Relaxed structures from a DFT study of interstitial H in amorphous In-Ga-Zn oxide (In:Ga:Zn = 1:3:2)

They can include metastable forms and reference structures, such as a clean host or a free molecule. Learned potentials proposed many of the starting structures, and made any amorphous part.

A periodic cell (Ga36HIn12O96Zn24, charge +1), relaxed in r2SCAN:
169
Lattice="12.9185 0 0 0 12.9185 0 0 0 12.9185" pbc="T T T"
O 2.483 2.287 0.049
O 10.795 11.863 0.179
Ga 10.329 4.837 0.275
O 2.128 5.191 0.369
Zn 4.859 8.814 0.477
O 6.662 3.119 0.623
Zn 6.501 1.267 0.695
O 4.733 10.867 0.705
O 7.122 12.3 0.7
Zn 7.422 6.355 0.803
Ga 11.046 1.743 0.884
O 1.384 7.923 0.941
O 11.358 3.566 1.178
O 11.527 8.084 1.241
O 8.875 9.813 1.184
O 0.624 10.801 1.168
In 2.69 11.325 1.188
In 9.052 12 1.32
O 9.161 5.607 1.43
Ga 12.141 11.937 1.415
O 12.556 0.799 1.452
O 5.64 5.621 1.524
Zn 1.438 1.58 1.611
H 8.239 8.477 1.816
O 9.679 1.114 1.923
Ga 5.685 3.869 2.011
Ga 5.754 11.957 1.955
Ga 0.054 7.345 2.088
O 7.669 7.746 2.186
O 2.564 0.159 2.304
Zn 10.405 9.258 2.294
In 2.195 4.721 2.39
O 4.755 8.293 2.367
O 5.94 0.829 2.593
O 0.949 3.124 2.682
O 3.984 3.461 2.725
O 0.122 5.644 2.735
Ga 12.23 3.956 2.789
Ga 4.948 6.562 2.93
O 11.466 10.87 2.888
O 2.588 10.247 2.999
Zn 9.15 6.502 3.142
Zn 6.477 8.955 3.115
Zn 2.758 8.299 3.271
O 5.845 10.789 3.339
O 3.158 6.255 3.449
Zn 0.589 10.322 3.426
O 8.701 11.647 3.359
O 6.726 3.656 3.522
O 0.618 8.347 3.552
Zn 9.967 1.769 3.8
O 10.027 8.113 3.815
Ga 6.702 1.819 3.968
O 10.995 3.523 4.075
Ga 2.35 12.791 4.112
Ga 10.306 11.604 4.197
Ga 3.732 2.666 4.403
O 6.073 6.469 4.376
Zn 4.07 10.42 4.372
O 11.059 0.271 4.598
Zn 7.307 11.222 4.602
O 0.764 11.938 4.591
O 8.824 5.401 4.742
O 2.29 1.571 4.793
O 8.294 1.599 4.764
Ga 7.033 4.941 4.931
O 7.36 9.173 4.939
O 3.818 12.152 4.944
O 3.882 8.645 5.018
Zn 12.859 7.401 5.074
O 5.292 1.939 5.202
Ga 9.179 8.814 5.268
Ga 10.447 4.738 5.421
Zn 3.115 5.708 5.473
Ga 12.544 0.013 5.645
O 3.098 3.859 5.643
O 9.904 10.52 5.633
O 11.695 6.055 5.854
In 5.752 8.067 5.945
O 1.493 6.652 6.137
O 6.724 12.253 6.08
Zn 4.79 0.158 6.242
O 12.587 8.927 6.339
O 6.233 4.352 6.45
Zn 8.024 0.815 6.509
O 12.729 1.561 6.533
In 1.822 2.427 6.721
O 4.216 6.686 6.771
In 2.723 8.182 6.843
O 9.469 7.974 6.857
O 10.335 3.883 7.045
O 2.31 10.236 6.983
Ga 5.439 2.802 7.093
O 9.744 0.324 7.192
Zn 0.25 5.507 7.186
O 6.944 6.934 7.199
O 3.87 1.642 7.331
Ga 0.532 10.205 7.332
O 12.428 11.788 7.295
O 5.468 9.672 7.372
Ga 6.412 11.238 7.616
In 10.133 11.265 7.613
In 10.841 1.987 7.659
In 11.392 7.903 7.696
O 6.834 1.738 7.797
O 0.807 3.851 7.844
In 5.499 5.763 8.111
Ga 8.295 7.557 8.215
O 4.875 12.238 8.159
O 8.078 11.064 8.337
O 4.862 3.86 8.607
Zn 10.545 5.041 8.619
In 3.839 10.392 8.639
O 1.627 1.413 8.731
O 12.184 6.33 8.723
O 10.651 9.558 8.709
Zn 0.187 0.078 8.781
Ga 3.392 0.63 8.848
O 3.028 8.445 8.951
O 9.13 6.178 9.138
O 0.325 9.446 9.083
O 11.991 1.579 9.386
O 9.3 2.25 9.385
Ga 0.399 2.943 9.411
O 2.586 11.92 9.436
Ga 7.566 1.688 9.485
O 7.75 8.399 9.764
O 5.437 6.853 9.919
O 11.551 4.031 9.964
O 10.31 11.729 9.988
Ga 1.605 8.492 10.079
Ga 11.716 10.2 10.078
Ga 8.486 11.593 10.056
Ga 4.876 3.16 10.271
O 7.325 0.086 10.378
O 3.918 1.577 10.374
Ga 6.025 8.551 10.411
O 5.21 10.225 10.365
O 12.807 11.797 10.491
O 6.692 2.902 10.644
Zn 12.731 5.569 10.636
Ga 10.426 2.792 10.72
O 1.123 3.94 10.78
Zn 8.294 6.661 10.778
Ga 1.659 11.467 10.943
O 1.208 6.97 11.029
Zn 11.247 12.75 11.35
O 4.161 4.275 11.516
O 1.864 9.731 11.481
O 11.829 9.119 11.585
O 7.916 10.748 11.55
Zn 5.04 6.041 11.651
In 5.982 11.695 11.722
O 7.052 5.623 11.937
O 10.948 1.584 11.986
Ga 7.473 3.837 12.034
O 9.319 3.819 11.961
Ga 2.411 3.868 12.036
Ga 3.427 0.999 12.098
O 11.469 5.943 12.216
O 9.194 7.722 12.166
O 6.483 8.502 12.321
O 2.341 12.449 12.313
O 3.936 7.425 12.418
Ga 10.993 7.701 12.412
Ga 8.199 9.227 12.48
O 5.074 0.464 12.577
Ga 2.222 6.908 12.585
Zn 0.423 9.35 12.823

A periodic cell (Ga36HIn12O96Zn24, charge +1), relaxed in HSE06:
169
Lattice="12.9185 0 0 0 12.9185 0 0 0 12.9185" pbc="T T T"
O 2.494 2.279 0.03
O 10.791 11.875 0.197
Ga 10.327 4.836 0.28
O 2.139 5.182 0.366
Zn 4.854 8.807 0.481
O 6.648 3.115 0.625
Zn 6.476 1.259 0.695
O 4.721 10.875 0.723
O 7.128 12.292 0.697
Zn 7.42 6.339 0.817
Ga 11.049 1.741 0.878
O 1.361 7.91 0.919
O 11.353 3.564 1.18
O 11.519 8.077 1.248
O 8.874 9.821 1.177
O 0.629 10.815 1.162
In 2.69 11.342 1.198
In 9.051 12.003 1.33
O 12.556 0.799 1.443
O 9.166 5.612 1.433
Ga 12.143 11.94 1.421
O 5.645 5.617 1.549
Zn 1.439 1.584 1.601
H 8.234 8.488 1.807
O 9.69 1.105 1.915
Ga 5.683 3.866 2.018
Ga 5.77 11.938 1.951
Ga 0.052 7.342 2.084
O 7.672 7.758 2.175
O 2.554 0.16 2.314
Zn 10.398 9.257 2.296
In 2.196 4.724 2.382
O 4.758 8.283 2.376
O 5.944 0.809 2.591
O 0.958 3.132 2.671
O 3.982 3.466 2.733
O 0.127 5.638 2.709
Ga 12.237 3.953 2.784
Ga 4.945 6.557 2.944
O 11.474 10.867 2.889
O 2.59 10.24 2.988
Zn 6.479 8.936 3.136
Zn 9.147 6.503 3.15
Zn 2.763 8.296 3.291
O 5.859 10.782 3.34
Zn 0.599 10.321 3.42
O 8.719 11.631 3.359
O 6.721 3.651 3.524
O 3.157 6.244 3.451
O 0.623 8.336 3.547
Zn 9.966 1.756 3.796
O 10.003 8.124 3.824
Ga 6.693 1.815 3.963
O 11.002 3.513 4.063
Ga 2.348 12.8 4.121
Ga 10.317 11.589 4.201
Ga 3.727 2.678 4.413
O 6.075 6.473 4.383
Zn 4.075 10.425 4.351
O 11.058 0.253 4.609
Zn 7.317 11.215 4.603
O 0.764 11.945 4.588
O 8.284 1.581 4.748
O 8.828 5.381 4.738
O 2.297 1.573 4.807
Ga 7.033 4.941 4.93
O 3.89 8.653 5.033
O 7.358 9.166 4.96
O 3.803 12.146 4.954
Zn 12.87 7.405 5.089
O 5.289 1.943 5.194
Ga 9.176 8.812 5.288
Ga 10.456 4.719 5.41
Zn 3.103 5.714 5.49
Ga 12.547 0.012 5.647
O 3.067 3.865 5.636
O 9.899 10.52 5.643
O 11.714 6.021 5.814
In 5.748 8.072 5.959
O 6.729 12.251 6.081
Zn 4.792 0.164 6.231
O 1.499 6.676 6.167
O 12.573 8.928 6.348
O 6.223 4.354 6.44
Zn 8.03 0.819 6.504
O 12.733 1.555 6.535
In 1.821 2.431 6.722
O 4.217 6.694 6.781
O 9.475 7.965 6.873
In 2.738 8.189 6.858
O 10.345 3.869 7.036
O 2.3 10.223 7
Ga 5.456 2.804 7.102
O 9.753 0.333 7.204
Zn 0.229 5.506 7.181
O 6.931 6.935 7.2
O 3.886 1.655 7.331
Ga 0.526 10.201 7.337
O 12.436 11.786 7.292
O 5.467 9.679 7.381
Ga 6.412 11.243 7.615
In 10.128 11.279 7.611
In 10.851 1.988 7.663
In 11.392 7.931 7.714
O 6.851 1.748 7.801
O 0.81 3.852 7.842
In 5.494 5.769 8.11
Ga 8.289 7.53 8.215
O 4.872 12.239 8.151
O 8.08 11.083 8.336
O 4.895 3.869 8.614
Zn 10.52 5.032 8.617
In 3.842 10.402 8.641
O 1.64 1.414 8.711
O 12.143 6.335 8.704
O 10.664 9.589 8.699
Zn 0.193 0.087 8.773
Ga 3.399 0.636 8.838
O 3.028 8.466 8.955
O 9.083 6.14 9.141
O 0.317 9.431 9.082
O 12.006 1.591 9.372
O 9.306 2.253 9.394
Ga 0.402 2.951 9.405
O 2.599 11.925 9.442
Ga 7.575 1.693 9.491
O 7.749 8.394 9.75
O 5.443 6.866 9.909
O 11.542 4.034 9.964
O 10.312 11.725 10.005
Ga 1.606 8.494 10.078
Ga 11.719 10.208 10.083
Ga 8.492 11.596 10.054
Ga 4.882 3.159 10.27
O 7.337 0.088 10.375
O 3.918 1.582 10.364
Ga 6.033 8.563 10.403
O 5.218 10.236 10.36
O 12.814 11.799 10.486
Zn 12.718 5.567 10.639
Ga 10.422 2.801 10.728
O 6.693 2.894 10.654
O 1.116 3.933 10.782
Zn 8.284 6.669 10.786
Ga 1.663 11.471 10.939
O 1.214 6.967 11.016
Zn 11.247 12.747 11.363
O 4.15 4.278 11.494
O 1.855 9.736 11.469
O 7.904 10.741 11.533
Zn 5.032 6.048 11.631
O 11.824 9.123 11.587
In 5.995 11.697 11.708
O 7.047 5.618 11.945
O 10.956 1.591 11.982
Ga 7.468 3.834 12.042
O 9.312 3.813 11.977
Ga 2.411 3.862 12.028
Ga 3.433 0.99 12.08
O 11.45 5.95 12.216
O 9.193 7.741 12.156
O 6.477 8.515 12.312
O 2.353 12.442 12.31
O 3.926 7.416 12.425
Ga 10.986 7.708 12.419
O 5.081 0.452 12.542
Ga 8.191 9.234 12.482
Ga 2.215 6.898 12.578
Zn 0.426 9.357 12.819

A periodic cell (Ga36HIn12O96Zn24, net moment 1 μB), relaxed in r2SCAN:
169
Lattice="12.9185 0 0 0 12.9185 0 0 0 12.9185" pbc="T T T"
O 2.52 2.262 0.057
Ga 10.355 4.828 0.214
O 10.838 11.945 0.235
O 2.022 5.128 0.371
Zn 4.77 8.611 0.392
O 4.71 10.656 0.437
O 6.738 3.071 0.54
Zn 6.371 1.215 0.789
O 7.181 12.406 0.826
Ga 11.15 1.781 0.882
Zn 7.371 6.016 0.894
O 1.36 7.9 0.892
O 11.439 3.609 1.137
H 9.631 10.087 1.123
O 0.681 10.814 1.147
In 2.777 11.342 1.168
O 11.514 8.077 1.278
O 9.217 5.543 1.419
O 7.42 9.741 1.385
In 9.125 12.177 1.392
O 12.629 0.816 1.47
O 5.51 5.354 1.458
Ga 12.219 11.951 1.456
Ga 6.129 11.093 1.557
Zn 1.503 1.625 1.669
O 9.79 1.208 1.972
Ga 5.704 3.597 2.084
Ga 0.073 7.375 2.098
O 2.58 0.151 2.311
O 4.825 8.237 2.309
Zn 10.414 9.306 2.303
In 2.249 4.759 2.412
O 7.318 7.128 2.432
O 5.886 1.681 2.59
O 0.962 3.166 2.698
O 3.918 3.496 2.819
Ga 12.257 4.013 2.78
O 0.142 5.693 2.789
Ga 5.185 6.498 2.854
O 2.662 10.21 2.929
O 11.572 10.888 2.944
Zn 6.72 8.843 2.986
Zn 9.065 6.495 3.12
Zn 2.908 8.259 3.229
O 5.817 10.75 3.308
O 3.258 6.281 3.408
Zn 0.69 10.325 3.431
O 8.769 11.618 3.366
O 0.665 8.368 3.545
O 6.811 3.926 3.627
O 9.955 8.153 3.743
Zn 10.065 1.819 3.852
Ga 6.833 2.118 4.078
O 11.026 3.59 4.08
Ga 2.415 12.823 4.126
Ga 10.369 11.59 4.23
Zn 4.113 10.437 4.312
Ga 3.791 2.685 4.457
Zn 7.275 11.218 4.523
O 11.101 0.27 4.63
O 5.842 6.401 4.571
O 0.834 11.949 4.598
O 2.333 1.595 4.817
O 8.391 1.65 4.815
O 8.869 5.527 4.838
O 7.368 9.146 4.87
Zn 0.023 7.368 5.039
O 3.852 8.689 5.027
O 3.851 12.145 4.979
Ga 7.068 5.094 5.076
O 5.374 1.989 5.285
Ga 9.171 8.809 5.251
Ga 10.47 4.793 5.438
Zn 3.269 5.722 5.383
O 9.947 10.492 5.644
Ga 12.606 0.007 5.654
O 3.212 3.872 5.744
O 11.71 6.113 5.881
In 5.717 8.088 5.921
O 1.539 6.578 6.075
O 6.785 12.206 6.067
Zn 4.863 0.159 6.241
O 12.674 8.885 6.351
Zn 8.049 0.783 6.505
O 12.77 1.557 6.545
O 6.373 4.325 6.581
In 1.871 2.45 6.745
O 4.198 6.712 6.808
O 9.464 7.979 6.841
In 2.677 8.158 6.804
O 10.371 3.894 7.046
O 2.304 10.233 6.96
Ga 5.459 2.787 7.117
O 6.952 6.92 7.137
O 9.769 0.302 7.207
Zn 0.303 5.516 7.188
O 3.867 1.589 7.33
O 5.503 9.664 7.345
O 12.447 11.786 7.298
Ga 0.537 10.2 7.357
In 10.861 1.985 7.636
In 11.394 7.869 7.63
Ga 6.451 11.216 7.622
In 10.136 11.247 7.626
O 6.836 1.666 7.795
O 0.808 3.846 7.849
In 5.496 5.717 8.063
Ga 8.287 7.514 8.187
O 4.921 12.221 8.154
O 8.105 11.022 8.371
In 3.823 10.39 8.538
O 4.804 3.818 8.591
Zn 10.542 5.048 8.632
O 12.192 6.326 8.702
O 10.707 9.544 8.676
Zn 0.201 0.082 8.782
Ga 3.389 0.618 8.844
O 1.631 1.425 8.768
O 3.028 8.437 8.913
O 0.359 9.469 9.109
O 9.15 6.203 9.18
O 11.987 1.576 9.381
O 9.319 2.198 9.374
Ga 0.407 2.943 9.418
O 2.591 11.908 9.407
Ga 7.589 1.62 9.467
O 7.722 8.395 9.702
O 5.43 6.758 9.859
O 11.562 4.023 9.951
Ga 1.635 8.475 10.07
Ga 11.728 10.176 10.085
Ga 8.482 11.447 10.132
O 10.297 11.641 10.084
O 5.201 10.19 10.215
Ga 4.887 3.134 10.256
Ga 5.96 8.486 10.262
O 7.349 0.007 10.355
O 3.951 1.533 10.368
O 12.818 11.798 10.484
O 6.712 2.872 10.565
Zn 12.694 5.582 10.613
Ga 10.462 2.751 10.693
O 1.114 3.925 10.797
Zn 8.296 6.742 10.826
Ga 1.671 11.443 10.92
O 1.163 6.958 10.986
Zn 11.274 12.735 11.363
O 4.16 4.235 11.499
O 1.89 9.715 11.467
In 5.887 11.706 11.511
Zn 5.098 5.987 11.645
O 11.823 9.14 11.616
O 7.794 10.685 11.642
O 9.367 3.783 11.913
O 7.111 5.572 11.924
O 11.014 1.579 11.988
Ga 2.419 3.839 12.039
Ga 7.513 3.764 11.979
Ga 3.435 0.978 12.086
O 11.388 6.016 12.144
O 6.305 8.289 12.121
O 3.844 7.277 12.328
O 9.116 7.852 12.274
O 2.356 12.425 12.289
O 5.068 0.376 12.541
Ga 10.925 7.767 12.458
Ga 2.136 6.818 12.555
Ga 7.863 9.13 12.621
Zn 0.452 9.359 12.811

A periodic cell (Ga36HIn12O96Zn24, net moment 1 μB), relaxed in HSE06:
169
Lattice="12.9185 0 0 0 12.9185 0 0 0 12.9185" pbc="T T T"
O 2.503 2.241 0.034
Ga 10.39 4.838 0.191
O 10.702 11.854 0.339
O 2.042 5.127 0.36
Zn 4.752 8.614 0.363
O 6.776 3.046 0.525
O 4.737 10.641 0.455
Zn 6.266 1.223 0.733
O 7.178 12.433 0.808
Ga 11.261 1.881 0.861
Zn 7.414 6.018 0.855
O 1.433 7.902 0.911
O 11.561 3.687 1.103
O 11.544 8.041 1.237
O 0.664 10.806 1.165
In 2.768 11.315 1.173
O 12.633 0.78 1.42
O 5.509 5.304 1.419
O 9.263 5.547 1.387
O 7.625 9.768 1.35
Ga 12.176 11.923 1.446
In 9.095 12.597 1.408
Ga 6.13 11.145 1.544
Zn 1.518 1.594 1.664
H 8.351 10.16 1.871
O 9.862 1.471 1.99
Ga 0.127 7.309 2.027
Ga 5.734 3.58 2.071
O 2.571 0.103 2.325
O 4.909 8.204 2.264
In 2.326 4.741 2.386
O 7.289 7.06 2.453
O 5.914 1.668 2.569
O 1.009 3.164 2.674
O 3.947 3.465 2.819
Ga 12.328 4.039 2.788
O 0.245 5.696 2.817
Ga 5.347 6.464 2.818
Zn 11.097 9.053 2.824
O 2.66 10.105 2.917
Zn 6.717 8.784 3.035
O 11.563 10.93 2.965
Zn 9.029 6.421 3.117
Zn 3.149 8.227 3.186
O 8.763 11.509 3.175
O 5.853 10.75 3.263
O 3.307 6.273 3.383
Zn 0.76 10.345 3.446
O 0.113 8.48 3.481
O 6.811 3.913 3.637
O 9.838 8.094 3.798
Zn 10.11 1.916 3.922
Ga 6.824 2.108 4.073
O 11.087 3.651 4.089
Ga 2.408 12.845 4.147
Ga 10.304 11.609 4.172
Zn 4.133 10.457 4.294
Ga 3.795 2.7 4.471
Zn 7.286 11.216 4.502
O 11.061 0.265 4.611
O 5.849 6.389 4.594
O 0.833 11.965 4.603
O 2.336 1.612 4.818
O 8.386 1.577 4.759
O 8.863 5.476 4.859
O 7.329 9.175 4.908
O 3.897 8.708 5.03
O 3.846 12.15 4.969
Ga 7.063 5.074 5.093
Zn 0 7.397 5.055
O 5.374 1.989 5.282
Ga 9.11 8.811 5.286
Zn 3.284 5.734 5.351
Ga 10.481 4.812 5.464
O 9.867 10.526 5.59
Ga 12.569 12.916 5.648
O 3.195 3.885 5.737
O 11.694 6.136 5.92
In 5.72 8.075 5.949
O 1.538 6.625 6.027
O 6.792 12.197 6.047
Zn 4.863 0.157 6.239
O 12.64 8.896 6.38
Zn 8.054 0.779 6.494
O 12.743 1.562 6.511
O 6.352 4.325 6.592
In 1.853 2.452 6.728
O 4.186 6.711 6.808
In 2.69 8.167 6.792
O 9.437 8.03 6.885
O 10.377 3.881 7.048
O 2.291 10.222 6.953
Ga 5.455 2.782 7.122
O 9.772 0.298 7.211
Zn 0.328 5.544 7.18
O 6.933 6.918 7.182
O 3.863 1.589 7.322
O 12.44 11.792 7.292
O 5.499 9.657 7.355
Ga 0.528 10.203 7.368
In 10.864 1.977 7.63
In 11.371 7.864 7.646
Ga 6.452 11.205 7.599
In 10.129 11.236 7.582
O 6.848 1.678 7.777
O 0.814 3.856 7.824
In 5.465 5.71 8.068
O 4.925 12.208 8.141
Ga 8.272 7.516 8.215
O 8.109 11.018 8.353
In 3.817 10.391 8.523
O 4.811 3.809 8.601
Zn 10.564 5.036 8.634
O 1.612 1.422 8.735
O 12.212 6.34 8.699
O 10.733 9.575 8.659
Zn 0.169 0.085 8.809
Ga 3.364 0.624 8.827
O 3.015 8.443 8.893
O 0.376 9.505 9.127
O 9.19 6.224 9.167
Ga 7.596 1.642 9.447
O 11.985 1.607 9.374
O 9.329 2.196 9.374
Ga 0.411 2.962 9.395
O 2.598 11.908 9.41
O 7.701 8.37 9.744
O 5.412 6.735 9.867
O 11.577 4.021 9.958
Ga 1.641 8.483 10.066
Ga 11.733 10.194 10.082
Ga 8.487 11.495 10.095
O 10.295 11.636 10.115
O 5.167 10.154 10.213
O 7.332 0.022 10.313
Ga 4.892 3.114 10.258
Ga 5.925 8.455 10.269
O 3.932 1.526 10.353
O 12.809 11.813 10.515
O 6.717 2.865 10.565
Zn 12.711 5.591 10.602
Ga 10.501 2.714 10.678
O 1.134 3.929 10.773
Zn 8.322 6.698 10.816
Ga 1.664 11.433 10.912
O 1.175 6.977 10.999
In 5.86 11.71 11.425
O 4.158 4.201 11.501
O 1.9 9.712 11.467
Zn 11.229 12.655 11.469
O 11.832 9.165 11.617
O 7.779 10.735 11.602
Zn 5.109 5.934 11.654
O 9.408 3.761 11.909
O 7.136 5.547 11.89
O 10.999 1.541 12.006
Ga 7.554 3.744 11.971
Ga 2.416 3.826 12.031
Ga 3.397 0.952 12.054
O 11.394 6.032 12.105
O 6.324 8.324 12.142
O 9.147 7.87 12.242
O 3.87 7.264 12.301
O 2.343 12.396 12.297
Ga 10.947 7.776 12.434
Ga 7.905 9.148 12.447
O 5.029 0.332 12.498
Ga 2.17 6.812 12.542
Zn 0.474 9.351 12.813

A periodic cell (Ga36HIn12O96Zn24, charge -1), relaxed in r2SCAN:
169
Lattice="12.9185 0 0 0 12.9185 0 0 0 12.9185" pbc="T T T"
O 2.529 2.266 0.064
Ga 10.373 4.818 0.221
O 10.883 12.005 0.213
O 2.018 5.133 0.368
Zn 4.788 8.619 0.404
O 4.691 10.673 0.43
O 6.763 3.069 0.541
Zn 6.426 1.207 0.793
O 7.188 12.381 0.803
Ga 11.148 1.744 0.88
Zn 7.38 6.019 0.878
O 1.363 7.901 0.894
O 11.44 3.581 1.139
H 9.622 10.094 1.091
O 0.688 10.821 1.134
In 2.774 11.344 1.184
O 11.528 8.084 1.269
O 5.45 5.331 1.42
O 9.25 5.569 1.401
O 7.316 9.722 1.37
In 9.138 12.076 1.354
O 12.646 0.829 1.506
Ga 12.232 11.963 1.458
Ga 6.101 11.101 1.58
Zn 1.521 1.633 1.689
O 9.784 1.154 1.956
Ga 5.688 3.599 2.068
Ga 0.073 7.374 2.099
O 2.591 0.153 2.335
O 4.821 8.246 2.318
Zn 10.388 9.309 2.268
In 2.265 4.773 2.413
O 7.256 7.017 2.499
O 5.891 1.683 2.576
O 0.976 3.18 2.706
O 3.905 3.47 2.814
Ga 12.26 4.005 2.774
O 0.13 5.691 2.786
Ga 5.265 6.505 2.828
O 2.646 10.212 2.944
O 11.582 10.896 2.938
Zn 6.767 8.807 2.987
Zn 9.047 6.468 3.121
Zn 2.946 8.258 3.223
O 5.766 10.886 3.329
O 3.263 6.284 3.407
Zn 0.677 10.317 3.439
O 8.762 11.618 3.362
O 0.647 8.366 3.549
O 6.792 3.932 3.623
O 9.912 8.16 3.718
Zn 10.051 1.8 3.82
Ga 6.827 2.124 4.068
O 11.023 3.577 4.073
Ga 2.404 12.82 4.149
Ga 10.368 11.587 4.211
Zn 4.111 10.454 4.31
Ga 3.787 2.69 4.461
Zn 7.255 11.235 4.506
O 11.08 0.27 4.644
O 5.772 6.363 4.609
O 0.814 11.953 4.599
O 2.326 1.604 4.824
O 8.386 1.664 4.811
O 8.862 5.508 4.851
O 7.348 9.176 4.882
Zn 0.03 7.351 5.035
O 3.848 8.703 5.042
Ga 7.054 5.096 5.075
O 3.775 12.118 5.077
Ga 9.156 8.824 5.232
O 5.373 1.984 5.282
Ga 10.468 4.779 5.433
Zn 3.325 5.735 5.362
O 9.96 10.492 5.635
Ga 12.591 0.008 5.654
O 3.229 3.881 5.754
O 11.708 6.102 5.88
In 5.709 8.095 5.917
O 1.548 6.569 6.07
O 6.783 12.212 6.075
Zn 4.871 0.161 6.238
O 12.677 8.874 6.353
Zn 8.049 0.788 6.497
O 12.77 1.554 6.549
O 6.382 4.319 6.591
In 1.881 2.452 6.748
O 4.192 6.723 6.832
O 9.458 7.99 6.824
In 2.668 8.158 6.806
O 10.375 3.887 7.047
O 2.295 10.229 6.978
Ga 5.46 2.788 7.12
O 6.952 6.92 7.126
O 9.76 0.303 7.219
Zn 0.317 5.518 7.185
O 3.878 1.595 7.336
O 12.44 11.782 7.299
O 5.505 9.664 7.362
Ga 0.528 10.193 7.362
In 10.864 1.98 7.638
In 11.384 7.862 7.621
Ga 6.45 11.218 7.627
In 10.135 11.244 7.616
O 6.842 1.669 7.798
O 0.814 3.845 7.85
In 5.499 5.721 8.066
Ga 8.286 7.518 8.172
O 4.923 12.226 8.166
O 8.108 11.021 8.37
In 3.825 10.39 8.546
O 4.809 3.822 8.597
Zn 10.549 5.05 8.623
O 12.2 6.327 8.696
O 10.705 9.541 8.671
Zn 0.215 0.077 8.774
Ga 3.404 0.614 8.847
O 1.642 1.422 8.761
O 3.026 8.439 8.921
O 0.351 9.46 9.111
O 9.164 6.216 9.167
O 11.999 1.569 9.376
O 9.326 2.201 9.378
Ga 0.412 2.939 9.417
O 2.598 11.91 9.418
Ga 7.597 1.617 9.469
O 7.721 8.396 9.685
O 11.572 4.023 9.939
O 5.43 6.759 9.861
Ga 1.633 8.479 10.076
Ga 11.725 10.174 10.085
Ga 8.49 11.443 10.13
O 10.307 11.643 10.076
O 5.212 10.198 10.223
Ga 4.894 3.137 10.261
Ga 5.961 8.488 10.261
O 7.364 0.005 10.359
O 3.949 1.541 10.37
O 12.829 11.797 10.471
O 6.719 2.87 10.565
Zn 12.699 5.585 10.612
Ga 10.467 2.763 10.696
O 1.12 3.92 10.796
Zn 8.296 6.754 10.817
Ga 1.676 11.448 10.932
O 1.169 6.956 10.986
Zn 11.294 12.754 11.341
O 4.162 4.24 11.499
O 1.881 9.718 11.472
In 5.906 11.702 11.544
O 11.818 9.132 11.61
O 7.812 10.675 11.638
Zn 5.105 5.996 11.666
O 9.376 3.785 11.91
O 7.118 5.571 11.902
O 11.059 1.602 11.976
Ga 2.424 3.841 12.043
Ga 7.522 3.769 11.977
Ga 3.451 0.982 12.095
O 11.393 6.011 12.136
O 6.311 8.281 12.11
O 3.846 7.298 12.319
O 9.111 7.857 12.271
O 2.363 12.435 12.297
O 5.092 0.401 12.537
Ga 10.919 7.76 12.464
Ga 2.145 6.825 12.558
Ga 7.859 9.133 12.646
Zn 0.438 9.355 12.818
